Relaxed structures from a DFT study of an In dangling bond (backed by two P and one O) near the interface of HfO2 on In-terminated InP(001)

They can include metastable forms and reference structures, such as a clean host or a free molecule. Learned potentials proposed many of the starting structures, and made any amorphous part.

A reaction's end (H3Hf40In48O91P40, charge +1), relaxed in r2SCAN:
222
Lattice="11.8136 0 0 0 11.8136 0 -0.8021 0.7051 27.9106" pbc="T T T"
H 9.432 10.359 0.04
O 1.442 1.442 0.249
In 9.014 5.543 0.208
In 5.236 9.244 0.201
In 11.538 3.111 0.533
In 8.736 0.11 0.56
H 0.642 9.978 1.088
In 2.85 0.153 1.215
P 7.114 4.454 1.538
P 1.33 4.78 1.582
P 4.02 7.521 1.617
P 9.977 7.449 1.66
P 6.903 10.529 1.727
P 4.399 1.945 1.896
P 10.034 1.699 2.031
P 1.198 10.48 2.286
In 5.639 6.043 3.011
In 8.436 9.022 3.106
In 2.647 3.33 3.212
In 11.59 6.037 3.156
In 8.457 3.168 3.337
In 5.64 0.19 3.354
In 2.736 8.788 3.41
In 11.424 0.261 3.534
P 7.043 7.505 4.614
P 1.262 1.741 4.743
P 4.191 4.701 4.687
P 10.028 4.653 4.694
P 9.929 10.418 4.715
P 7.083 1.648 4.836
P 1.123 7.46 4.803
P 4.106 10.494 4.759
In 2.638 0.183 6.241
In 5.57 3.172 6.21
In 11.499 3.155 6.193
In 2.681 6.059 6.247
In 8.529 6.094 6.179
In 5.616 8.991 6.182
In 11.466 9.016 6.21
In 8.559 11.935 6.254
P 10.061 1.618 7.676
P 4.109 1.688 7.68
P 1.157 4.611 7.68
P 7.06 4.622 7.691
P 9.999 7.546 7.676
P 4.123 7.568 7.706
P 7.087 10.445 7.688
P 1.129 10.514 7.676
In 8.553 3.101 9.12
In 5.605 11.983 9.076
In 2.615 3.15 9.161
In 5.579 6.081 9.203
In 11.496 6.094 9.152
In 2.603 9.035 9.164
In 8.565 8.996 9.203
In 11.497 11.962 9.224
P 7.079 1.596 10.58
P 1.153 1.697 10.649
P 10.025 4.586 10.58
P 4.122 10.548 10.553
P 4.021 4.654 10.674
P 7.087 7.528 10.672
P 1.119 7.572 10.66
P 10.076 10.409 10.709
In 5.534 3.077 11.968
In 5.581 9.081 12.028
In 2.676 12.028 12.03
In -0.26 3.251 12.122
In 8.572 5.998 12.117
In 8.539 11.898 12.067
In 2.514 6.125 12.226
In -0.337 8.904 12.321
P 9.999 1.686 13.424
P 6.989 4.503 13.45
P 4.101 7.705 13.547
P 1.313 10.526 13.52
P 4.154 1.641 13.592
P 7.031 10.485 13.582
P 9.978 7.323 13.745
P 0.945 4.773 13.777
In 2.823 3.431 14.737
In 11.36 11.869 14.685
In 5.619 6.124 14.789
In 8.324 2.895 14.855
In 8.399 8.881 14.999
In 2.97 9.377 15.095
In 5.77 12.115 15.069
O 10.172 10.196 15.172
O 3.983 5.068 15.598
In 11.005 6.002 15.783
O 7.232 1.487 15.943
O 9.491 4.321 15.902
O 7.089 7.162 15.893
O 4.478 10.624 16.019
H 2.143 8.931 16.537
O -0.407 7.943 16.731
O 2.501 3.079 16.798
O -0.201 11.838 16.752
Hf 10.707 9.867 17.048
O 0.939 5.654 17.138
O 8.617 9.056 17.163
Hf 3.116 5.106 17.422
O 5.068 1.16 17.6
O 6.991 3.623 17.707
Hf 8.923 4.09 17.8
O 2.998 7.111 17.847
O 6.824 11.24 17.797
O 9.107 2.047 17.914
O 10.245 5.77 17.942
Hf 7.179 7.396 17.874
Hf 4.842 10.859 17.949
O -0.058 2.849 17.953
Hf 7.106 1.519 18.151
Hf 3.394 2.017 18.227
Hf 0.98 7.56 18.214
O 4.39 3.863 18.349
O 5.808 8.805 18.255
O 0.588 9.556 18.332
Hf 10.931 1.098 18.363
O 5.466 6.315 18.394
O 9.771 11.131 18.35
O 2.933 11.785 18.407
Hf 0.059 4.566 18.814
O 7.835 5.6 18.954
Hf 8.114 10.175 19.021
O 2.034 4.859 19.211
Hf 4.24 7.677 19.417
O 8.493 7.979 19.4
Hf 5.977 4.559 19.455
O 3.986 9.782 19.533
O 9.917 4.154 19.629
O 0.458 11.918 19.601
Hf 1.87 10.449 19.657
O 6.304 2.584 19.856
O -0.213 6.867 19.884
O 2.14 8.189 19.945
O 7.742 12.268 19.911
Hf 9.511 6.337 20.01
O 3.08 2.474 20.142
O 10.404 1.521 20.511
O 4.139 5.585 20.542
O 6.8 9.807 20.621
O 9.509 10.09 20.617
O 5.016 12.114 20.667
O 0.309 4.067 20.808
Hf 2.318 4.316 21.157
Hf 10.937 11.478 21.202
O 0.536 9.898 21.322
Hf 6.789 1.404 21.409
O 4.838 7.997 21.384
Hf 4.974 10.221 21.426
Hf 10.248 3.302 21.497
O 6.487 5.011 21.508
O 2.831 11.095 21.474
Hf 3.412 1.263 21.74
Hf 0.951 7.788 21.686
O 9.313 5.236 21.752
O 8.246 2.759 22.059
Hf 8.206 9.893 22.112
O 2.008 2.687 22.31
Hf 4.995 6.145 22.345
O 1.827 5.994 22.351
O 5.024 2.121 22.524
O 8.179 7.978 22.519
O 6.698 11.382 22.604
O 0.416 12.261 22.576
O 9.632 11.303 22.792
O -0.512 7.727 22.922
O 2.243 8.744 22.989
O 3.904 4.542 23.16
Hf 7.858 4.651 23.155
Hf 1.621 10.685 23.216
O -0.602 3.41 23.319
O 4.581 10.198 23.406
O 2.728 0.743 23.719
Hf 0.784 2.036 23.843
O 6.511 6.098 23.877
O 4.026 6.836 24.141
O -0.107 10.049 24.249
O 6.576 3.286 24.331
O 9.07 6.001 24.333
O 8.096 9.861 24.265
Hf 4.656 3.003 24.408
Hf 2.212 5.678 24.407
Hf 8.011 7.775 24.502
O 8.97 3.477 24.583
Hf 6.244 10.87 24.596
O 1.998 3.629 24.699
Hf 9.89 10.921 24.743
O 10.821 0.983 24.752
O 0.176 5.931 24.782
O 6.006 8.541 24.761
Hf 3.705 8.836 24.788
O 5.208 0.9 24.915
Hf -0.065 8.062 24.868
O 2.404 10.389 25.104
Hf 10.412 4.723 25.167
O 7.944 12.061 25.216
O 1.95 7.625 25.291
O 9.804 8.602 25.536
Hf 7.844 2.165 25.603
Hf 5.466 6.567 25.723
Hf 3.382 12.104 25.74
O 1.372 1.312 25.805
O 5.014 4.628 25.987
O 4.791 10.457 26.069
O -0.218 3.407 26.254
O 3.69 2.399 26.35
O 7.299 6.954 26.416
O 4.178 7.835 26.649
Hf -0.587 1.182 26.67
Hf 1.825 3.296 26.688
O 2.292 5.248 26.653
O 10.711 11.064 26.759
O 9.395 1.946 26.964
O 0.159 8.135 27.026
O 9.674 5.119 27.104
O 6.734 2.246 27.277
In 1.938 7.138 27.542
In 10.304 9.178 27.61
O 3.081 11.582 27.707
In 5.122 3.457 27.807

A reaction's end (H3Hf40In48O91P40, charge +1), relaxed in r2SCAN:
222
Lattice="11.8136 0 0 0 11.8136 0 -0.8021 0.7051 27.9106" pbc="T T T"
In 9.101 5.656 0.158
In 5.305 9.311 0.212
O 1.402 1.474 0.269
In 0.003 8.784 0.273
In 11.65 3.248 0.556
In 8.617 0.668 0.717
H 9.82 10.382 1.057
In 2.79 0.125 1.193
H 10.418 10.75 1.316
P 7.164 4.546 1.506
P 1.428 4.884 1.63
P 10.095 7.499 1.635
P 4.086 7.598 1.625
P 7.136 10.582 1.604
P 4.378 1.925 1.857
P 1.124 10.336 2.035
P 10.208 1.892 2.16
In 5.694 6.106 3.002
In 8.568 9.017 3.124
In 2.712 3.365 3.218
In 11.627 6.098 3.194
In 5.756 0.227 3.256
In 8.498 3.319 3.369
In 2.749 8.921 3.377
In 11.587 0.184 3.476
P 7.098 7.559 4.608
P 1.324 1.756 4.714
P 4.256 4.746 4.679
P 10.087 4.732 4.749
P 10.005 10.467 4.712
P 4.216 10.559 4.697
P 7.145 1.698 4.787
P 1.2 7.532 4.798
In 2.733 0.226 6.206
In 8.612 0.173 6.228
In 5.626 3.204 6.191
In 11.549 3.163 6.179
In 2.734 6.103 6.232
In 8.575 6.167 6.207
In 5.668 9.04 6.167
In 11.534 9.058 6.216
P 10.106 1.648 7.671
P 4.169 1.728 7.674
P 1.206 4.641 7.655
P 7.107 4.657 7.682
P 4.176 7.611 7.692
P 10.056 7.606 7.69
P 7.14 10.493 7.67
P 1.208 10.565 7.654
In 8.595 3.132 9.115
In 2.655 3.182 9.147
In 11.54 6.115 9.143
In 5.651 12.011 9.074
In 5.617 6.112 9.193
In 8.603 9.043 9.205
In 2.647 9.065 9.157
In -0.264 11.987 9.21
P 4.161 10.577 10.549
P 7.122 1.625 10.578
P 1.191 1.728 10.637
P 10.062 4.613 10.576
P 4.058 4.684 10.664
P 1.156 7.601 10.65
P 7.123 7.559 10.662
P 10.12 10.446 10.707
In 5.562 3.097 11.96
In 5.607 9.096 12.026
In 2.701 12.05 12.024
In -0.232 3.268 12.121
In 8.593 6.016 12.111
In 8.574 11.922 12.072
In 2.541 6.144 12.218
In -0.311 8.921 12.318
P 10.028 1.705 13.437
P 7.006 4.524 13.448
P 4.121 7.721 13.544
P 1.329 10.554 13.514
P 4.181 1.659 13.583
P 7.057 10.5 13.577
P 9.998 7.335 13.742
P 0.969 4.794 13.768
In 2.838 3.439 14.729
In 11.373 11.876 14.708
In 5.616 6.126 14.798
In 8.329 2.901 14.853
In 8.404 8.88 14.998
In 2.968 9.384 15.089
In 5.774 12.11 15.068
O 10.184 10.197 15.173
O 3.979 5.079 15.611
In 10.992 6.002 15.792
O 7.224 1.498 15.937
O 9.493 4.325 15.912
O 7.091 7.16 15.893
O 4.467 10.637 16.016
H 2.135 8.935 16.525
O -0.426 7.934 16.742
O 2.482 3.075 16.783
O -0.206 11.834 16.775
O 0.908 5.635 17.15
Hf 10.692 9.865 17.055
O 8.601 9.053 17.158
Hf 3.078 5.098 17.425
O 5.037 1.165 17.603
O 6.965 3.629 17.698
Hf 8.895 4.096 17.806
O 6.796 11.245 17.778
O 9.09 2.055 17.921
O 2.961 7.103 17.853
Hf 7.163 7.399 17.875
O -0.042 2.818 17.994
O 10.224 5.769 17.966
Hf 4.814 10.864 17.952
Hf 7.083 1.523 18.14
Hf 3.358 2.013 18.228
Hf 0.944 7.544 18.238
O 5.793 8.81 18.253
O 0.565 9.542 18.343
O 9.732 11.133 18.329
Hf 10.906 1.083 18.389
O 4.354 3.858 18.351
O 5.446 6.316 18.383
O 2.901 11.781 18.417
Hf 0.031 4.548 18.831
O 7.81 5.599 18.961
Hf 8.08 10.18 19.014
O 2.002 4.85 19.228
Hf 5.946 4.555 19.445
Hf 4.216 7.668 19.412
O 8.476 7.98 19.398
O 3.959 9.774 19.531
O 9.889 4.13 19.629
O 0.422 11.895 19.628
Hf 1.843 10.436 19.671
O 6.277 2.58 19.844
O -0.24 6.864 19.909
O 7.705 12.263 19.895
Hf 9.479 6.333 20.025
O 2.117 8.183 19.953
O 3.049 2.471 20.149
O 10.371 1.493 20.54
O 4.109 5.595 20.523
O 6.774 9.805 20.618
O 9.476 10.113 20.605
O 4.979 12.099 20.653
O 0.27 4.059 20.832
Hf 2.285 4.292 21.177
Hf 10.912 11.453 21.245
O 0.509 9.881 21.349
Hf 6.743 1.386 21.394
O 4.825 7.988 21.378
Hf 4.948 10.212 21.42
Hf 10.215 3.284 21.5
O 6.448 4.977 21.495
O 2.795 11.085 21.487
Hf 3.356 1.245 21.738
O 9.269 5.202 21.746
Hf 0.939 7.779 21.702
O 8.211 2.723 22.071
Hf 8.189 9.873 22.11
O 1.939 2.65 22.314
Hf 4.962 6.131 22.325
O 1.784 5.977 22.361
O 4.975 2.085 22.517
O 8.196 7.949 22.482
O 6.69 11.382 22.6
O 0.394 12.232 22.62
O -0.506 7.716 22.947
O 9.649 11.196 22.853
O 2.266 8.747 22.977
O 3.838 4.51 23.104
Hf 7.807 4.6 23.147
Hf 1.599 10.661 23.257
O 11.136 3.373 23.354
O 4.557 10.21 23.401
O 2.718 0.752 23.751
O 6.484 6.073 23.842
Hf 0.727 1.994 23.881
O 3.996 6.8 24.106
O 8.026 9.814 24.249
O 6.493 3.28 24.286
O 9.033 5.925 24.3
O -0.088 10.023 24.334
Hf 4.572 2.991 24.376
Hf 2.168 5.661 24.403
Hf 8.022 7.731 24.47
Hf 6.227 10.834 24.59
O 8.879 3.403 24.654
O 1.927 3.606 24.696
O 5.952 8.499 24.731
O 10.773 0.922 24.807
O 0.133 5.892 24.816
Hf 3.685 8.805 24.752
Hf 9.841 10.778 24.83
Hf -0.142 8.028 24.911
O 5.245 0.918 24.957
Hf 10.37 4.664 25.144
O 2.417 10.373 25.125
O 1.936 7.583 25.257
O 7.9 11.971 25.278
O 9.771 8.547 25.399
Hf 7.683 2.097 25.556
Hf 5.457 6.565 25.679
Hf 3.391 12.095 25.749
O 1.32 1.26 25.847
O 4.914 4.643 25.912
O 4.797 10.438 26.07
O 3.64 2.397 26.321
O -0.302 3.341 26.263
O 7.293 6.925 26.374
O 4.138 7.782 26.626
Hf -0.695 1.173 26.704
Hf 1.778 3.252 26.683
O 2.252 5.2 26.692
O 10.54 11.048 26.84
O 9.212 1.812 27.02
O 9.712 5.141 27.101
O 0.255 8.178 27.059
O 6.631 2.446 27.248
In 2.06 7.157 27.499
O 3.149 11.625 27.723
In 4.994 3.614 27.785

A reaction's end (H3Hf40In48O91P40, charge +1), relaxed in r2SCAN:
222
Lattice="11.8136 0 0 0 11.8136 0 -0.8021 0.7051 27.9106" pbc="T T T"
In 9.132 5.476 0.116
O 1.334 1.607 0.223
In 11.761 8.838 0.202
In 5.263 9.238 0.212
H 8.852 8.31 0.316
In 8.64 0.153 0.607
In 11.447 3.018 0.658
In 2.717 0.115 1.12
P 9.723 7.722 1.271
P 7.153 4.475 1.504
P 1.216 4.792 1.635
P 4.003 7.526 1.63
P 4.284 1.91 1.847
P 6.861 10.534 1.802
P 1.036 10.338 1.997
P 9.967 1.63 2.141
In 5.622 6.039 2.993
In 2.603 3.297 3.219
In 8.397 9.048 3.197
In 8.38 3.142 3.345
In 2.645 8.884 3.328
In 5.537 0.204 3.356
In 11.47 0.111 3.474
In -0.067 5.725 3.528
P 7.007 7.479 4.636
P 1.213 1.685 4.725
P 4.161 4.691 4.671
P 7.004 1.639 4.846
P 9.912 4.587 4.803
P 1.117 7.52 4.827
P 9.925 10.4 4.76
P 4.044 10.484 4.766
In 11.47 3.068 6.234
In 5.515 3.171 6.228
In 5.572 8.99 6.179
In 8.516 11.938 6.246
In 2.598 0.172 6.253
In 2.686 6.07 6.254
In 8.46 6.109 6.256
In 11.424 9.006 6.279
P 10.007 1.588 7.711
P 4.066 1.679 7.693
P 1.133 4.601 7.653
P 7.003 4.607 7.726
P 9.965 7.532 7.723
P 4.103 7.571 7.727
P 7.053 10.439 7.681
P 1.1 10.511 7.707
In 8.516 3.098 9.148
In 5.578 11.979 9.08
In 2.583 3.154 9.167
In 5.542 6.081 9.239
In 11.484 6.07 9.166
In 2.576 9.032 9.189
In 8.524 9.005 9.224
In 11.465 11.949 9.257
P 7.046 1.588 10.593
P 10.002 4.578 10.589
P 4.102 10.546 10.561
P 1.127 1.699 10.654
P 3.983 4.65 10.692
P 7.057 7.532 10.69
P 1.095 7.562 10.669
P 10.043 10.404 10.729
In 5.506 3.075 11.982
In 2.659 12.033 12.035
In -0.282 3.249 12.136
In 8.557 6.005 12.125
In 5.557 9.088 12.05
In 8.511 11.898 12.087
In 2.49 6.127 12.249
In 11.457 8.904 12.334
P 9.98 1.685 13.426
P 6.969 4.51 13.444
P 1.298 10.529 13.517
P 4.131 1.64 13.602
P 4.078 7.707 13.561
P 7.005 10.493 13.597
P 9.966 7.327 13.747
P 0.923 4.769 13.787
In 11.352 11.879 14.691
In 2.804 3.431 14.751
In 5.612 6.133 14.797
In 8.312 2.909 14.85
In 8.392 8.894 14.998
In 2.952 9.387 15.106
In 5.749 12.127 15.094
O 10.171 10.2 15.164
O 3.975 5.067 15.584
In 11.016 6.012 15.781
O 7.232 1.493 15.928
O 9.495 4.329 15.878
O 7.088 7.179 15.877
O 4.466 10.621 16.026
H 2.117 8.958 16.545
O -0.393 7.954 16.718
O 2.502 3.087 16.806
O -0.187 11.836 16.751
Hf 10.712 9.873 17.043
O 0.961 5.664 17.126
O 8.619 9.053 17.153
Hf 3.137 5.126 17.425
O 5.066 1.166 17.571
O 7.006 3.636 17.68
Hf 8.938 4.097 17.78
O 3.007 7.131 17.837
O 6.822 11.249 17.78
O 9.111 2.055 17.903
O -0.06 2.845 17.941
O 10.266 5.775 17.914
Hf 7.197 7.411 17.862
Hf 4.842 10.868 17.954
Hf 7.11 1.53 18.136
Hf 3.404 2.03 18.231
Hf 0.987 7.571 18.211
O 4.405 3.866 18.335
O 5.472 6.319 18.343
O 5.827 8.816 18.266
O 0.583 9.563 18.342
O 9.757 11.143 18.315
Hf 10.931 1.093 18.369
O 2.937 11.799 18.415
Hf 0.079 4.567 18.792
O 7.853 5.616 18.925
Hf 8.112 10.191 19.02
O 2.052 4.86 19.199
Hf 5.996 4.573 19.424
Hf 4.257 7.679 19.408
O 8.508 7.994 19.397
O 3.99 9.791 19.531
O 9.934 4.167 19.603
O 0.457 11.92 19.608
Hf 1.874 10.459 19.664
O 6.298 2.595 19.825
O -0.199 6.871 19.871
O 2.151 8.201 19.935
O 7.735 12.284 19.887
Hf 9.529 6.348 19.998
O 3.093 2.489 20.15
O 10.402 1.513 20.508
O 4.16 5.631 20.493
O 6.806 9.831 20.622
O 9.505 10.145 20.605
O 5.013 12.126 20.656
O 0.326 4.065 20.78
Hf 2.335 4.31 21.149
Hf 10.96 11.492 21.242
O 0.551 9.912 21.341
Hf 6.782 1.42 21.391
O 4.86 8.014 21.372
Hf 4.981 10.234 21.416
Hf 10.257 3.308 21.463
O 6.507 5.011 21.465
O 2.838 11.109 21.484
O 9.322 5.244 21.725
Hf 0.996 7.811 21.69
Hf 3.401 1.273 21.754
O 8.247 2.766 22.022
Hf 8.217 9.915 22.118
O 1.996 2.696 22.318
O 1.836 5.997 22.344
Hf 5.028 6.148 22.309
O 5.027 2.121 22.525
O 8.217 7.994 22.504
O 6.735 11.431 22.597
O 0.44 12.286 22.607
O 9.685 11.226 22.834
O -0.464 7.732 22.92
O 2.314 8.772 22.961
O 3.928 4.547 23.059
Hf 7.87 4.635 23.134
Hf 1.633 10.701 23.247
O -0.575 3.43 23.252
O 4.64 10.216 23.405
O 2.74 0.763 23.748
O 6.53 6.075 23.841
Hf 0.787 2.077 23.902
O 4.042 6.814 24.109
O 9.103 5.964 24.306
O 8.047 9.868 24.275
O -0.047 10.035 24.3
Hf 4.631 3.012 24.399
O 6.576 3.299 24.356
Hf 2.245 5.675 24.36
O 8.993 3.446 24.52
Hf 8.058 7.761 24.479
Hf 6.265 10.933 24.598
O 10.846 0.932 24.73
O 2.219 3.604 24.693
Hf 3.754 8.826 24.738
O 0.213 5.909 24.773
O 5.999 8.476 24.76
Hf 9.889 10.816 24.798
O 5.218 0.928 24.919
Hf -0.105 8.046 24.877
Hf 10.469 4.665 25.101
O 2.471 10.374 25.107
O 1.982 7.608 25.248
O 7.978 12.098 25.214
O 9.814 8.584 25.382
Hf 7.877 2.196 25.608
Hf 5.499 6.564 25.686
Hf 3.408 12.094 25.764
O 1.443 1.226 25.904
O -0.047 3.247 25.859
O 4.956 4.641 25.951
O 4.858 10.46 26.089
O 3.728 2.385 26.409
O 7.344 6.868 26.375
Hf -0.595 1.207 26.617
O 4.184 7.813 26.641
Hf 1.862 3.286 26.678
O 2.224 5.235 26.737
O 10.659 11.096 26.759
O 9.468 2.112 26.967
O 9.81 5.026 27.079
O 0.241 8.197 27.053
O 6.751 2.291 27.293
In 2.073 7.211 27.439
O 3.119 11.562 27.734
In 5.112 3.482 27.788
H 8.561 11.259 27.828

A reaction's end (H3Hf40In48O91P40, charge +1), relaxed in r2SCAN:
222
Lattice="11.8136 0 0 0 11.8136 0 -0.8021 0.7051 27.9106" pbc="T T T"
In 9.157 5.589 0.135
O 1.291 1.613 0.244
In 5.326 9.304 0.225
In 11.804 8.764 0.253
In 8.63 0.669 0.688
In 11.657 3.253 0.763
In 2.744 0.159 1.125
H 9.811 10.378 1.055
H 10.413 10.736 1.318
P 7.172 4.541 1.492
P 10.088 7.478 1.619
P 4.084 7.594 1.62
P 7.141 10.596 1.603
P 1.436 4.933 1.699
P 4.33 1.941 1.83
P 1.106 10.361 1.992
P 10.156 1.857 2.224
In 5.697 6.106 2.994
In 8.562 9.013 3.112
In 5.725 0.24 3.229
In 11.61 6.13 3.233
In 2.712 3.377 3.252
In 2.74 8.947 3.347
In 8.459 3.324 3.392
In 11.584 0.163 3.5
P 7.091 7.562 4.604
P 1.312 1.756 4.723
P 4.266 4.757 4.69
P 9.993 10.451 4.72
P 4.204 10.569 4.685
P 7.106 1.696 4.79
P 10.068 4.735 4.756
P 1.2 7.573 4.802
In 2.727 0.229 6.21
In 8.595 0.175 6.218
In 5.614 3.209 6.211
In 11.536 3.168 6.184
In 2.729 6.122 6.225
In 8.562 6.173 6.215
In 5.657 9.048 6.158
In 11.526 9.068 6.238
P 1.199 4.653 7.646
P 10.09 1.649 7.666
P 4.156 1.731 7.683
P 7.099 4.663 7.691
P 4.17 7.622 7.691
P 10.047 7.607 7.698
P 7.129 10.497 7.665
P 1.202 10.576 7.665
In 8.588 3.136 9.119
In 2.643 3.194 9.148
In 11.535 6.119 9.146
In 5.645 12.015 9.077
In 5.607 6.121 9.197
In 8.592 9.05 9.206
In 2.642 9.072 9.162
In 11.538 11.998 9.213
P 7.114 1.629 10.58
P 1.182 1.739 10.637
P 10.058 4.617 10.577
P 4.155 10.583 10.553
P 4.048 4.691 10.664
P 1.151 7.606 10.651
P 7.115 7.567 10.665
P 10.111 10.452 10.705
In 5.553 3.103 11.96
In 5.6 9.103 12.032
In 2.695 12.06 12.023
In -0.239 3.275 12.126
In 8.589 6.024 12.11
In 8.567 11.926 12.074
In 2.534 6.151 12.223
In -0.317 8.93 12.318
P 10.024 1.707 13.436
P 7.001 4.531 13.443
P 4.114 7.728 13.548
P 1.325 10.56 13.512
P 4.174 1.665 13.584
P 7.051 10.507 13.579
P 9.996 7.343 13.738
P 0.965 4.799 13.771
In 2.834 3.445 14.735
In 11.373 11.883 14.71
In 8.323 2.906 14.845
In 5.615 6.133 14.797
In 8.403 8.889 14.995
In 2.962 9.392 15.093
In 5.766 12.115 15.072
O 10.184 10.203 15.171
O 3.98 5.083 15.608
In 10.999 6.011 15.786
O 7.221 1.503 15.932
O 9.493 4.328 15.896
O 7.092 7.171 15.884
O 4.463 10.642 16.021
H 2.128 8.953 16.53
O -0.416 7.943 16.735
O 2.488 3.083 16.787
O -0.198 11.832 16.776
O 0.921 5.643 17.143
Hf 10.696 9.869 17.053
O 8.603 9.054 17.154
Hf 3.094 5.111 17.429
O 5.036 1.169 17.604
O 6.968 3.634 17.69
Hf 8.899 4.102 17.789
O 6.796 11.25 17.775
O 9.092 2.061 17.916
O 10.233 5.774 17.944
O 2.965 7.116 17.851
Hf 7.168 7.408 17.867
O -0.038 2.814 17.987
Hf 4.814 10.87 17.957
Hf 7.085 1.529 18.137
Hf 3.358 2.02 18.233
Hf 0.948 7.551 18.237
O 5.799 8.816 18.258
O 9.727 11.141 18.315
Hf 10.906 1.082 18.391
O 4.359 3.858 18.353
O 5.446 6.317 18.356
O 0.564 9.547 18.351
O 2.902 11.787 18.425
Hf 0.04 4.55 18.813
O 7.816 5.609 18.945
Hf 8.082 10.187 19.013
O 2.01 4.854 19.222
Hf 5.955 4.563 19.433
Hf 4.223 7.669 19.41
O 8.48 7.988 19.397
O 3.961 9.779 19.536
O 9.895 4.14 19.606
O 0.427 11.898 19.636
Hf 1.845 10.438 19.678
O 6.277 2.586 19.839
O -0.238 6.868 19.902
O 7.699 12.269 19.89
Hf 9.484 6.338 20.018
O 2.12 8.187 19.956
O 3.046 2.477 20.156
O 10.366 1.486 20.529
O 4.122 5.624 20.498
O 6.779 9.813 20.62
O 9.481 10.137 20.601
O 4.972 12.102 20.658
O 0.272 4.062 20.811
Hf 2.281 4.287 21.172
Hf 10.927 11.465 21.265
Hf 6.731 1.386 21.389
O 4.837 7.999 21.376
O 0.512 9.886 21.362
Hf 4.952 10.215 21.425
Hf 10.208 3.283 21.47
O 6.457 4.975 21.48
O 2.796 11.082 21.505
Hf 3.334 1.246 21.75
O 9.261 5.2 21.726
Hf 0.948 7.787 21.704
O 8.207 2.718 22.065
Hf 8.198 9.874 22.108
O 1.917 2.654 22.32
Hf 4.982 6.133 22.307
O 1.786 5.978 22.362
O 4.959 2.078 22.521
O 8.221 7.946 22.472
O 6.701 11.386 22.607
O 0.403 12.246 22.651
O -0.503 7.697 22.944
O 9.657 11.184 22.86
O 2.268 8.749 22.985
O 3.851 4.522 23.052
Hf 7.814 4.585 23.144
O 11.129 3.367 23.293
Hf 1.598 10.668 23.28
O 4.579 10.195 23.41
O 2.731 0.77 23.779
O 6.505 6.074 23.828
Hf 0.71 2.034 23.933
O 4.014 6.798 24.092
O 8.037 9.796 24.249
O 6.466 3.296 24.28
O 9.063 5.895 24.293
O -0.078 9.992 24.344
Hf 4.526 2.986 24.365
Hf 2.203 5.649 24.381
Hf 8.045 7.706 24.454
Hf 6.245 10.828 24.599
O 8.87 3.381 24.656
O 2.099 3.571 24.68
O 10.793 0.866 24.796
O 0.159 5.85 24.806
O 5.977 8.48 24.753
Hf 3.699 8.796 24.753
Hf 9.853 10.749 24.833
Hf -0.132 7.991 24.903
O 5.278 0.923 24.974
Hf 10.395 4.613 25.142
O 2.436 10.361 25.134
O 1.951 7.56 25.253
O 7.911 11.958 25.292
O 9.783 8.512 25.401
Hf 7.638 2.088 25.531
Hf 5.48 6.559 25.671
Hf 3.405 12.083 25.772
O 1.381 1.174 25.942
O -0.163 3.171 25.904
O 4.868 4.653 25.89
O 4.815 10.424 26.08
O 3.667 2.381 26.357
O 7.333 6.853 26.364
O 4.151 7.76 26.623
Hf -0.707 1.168 26.684
Hf 1.796 3.235 26.667
O 2.205 5.181 26.728
O 10.527 11.036 26.84
O 9.219 1.827 27.004
O 9.821 5.03 27.13
O 0.261 8.159 27.055
O 6.64 2.467 27.247
In 2.075 7.154 27.486
In 4.988 3.621 27.77
O 3.177 11.616 27.754
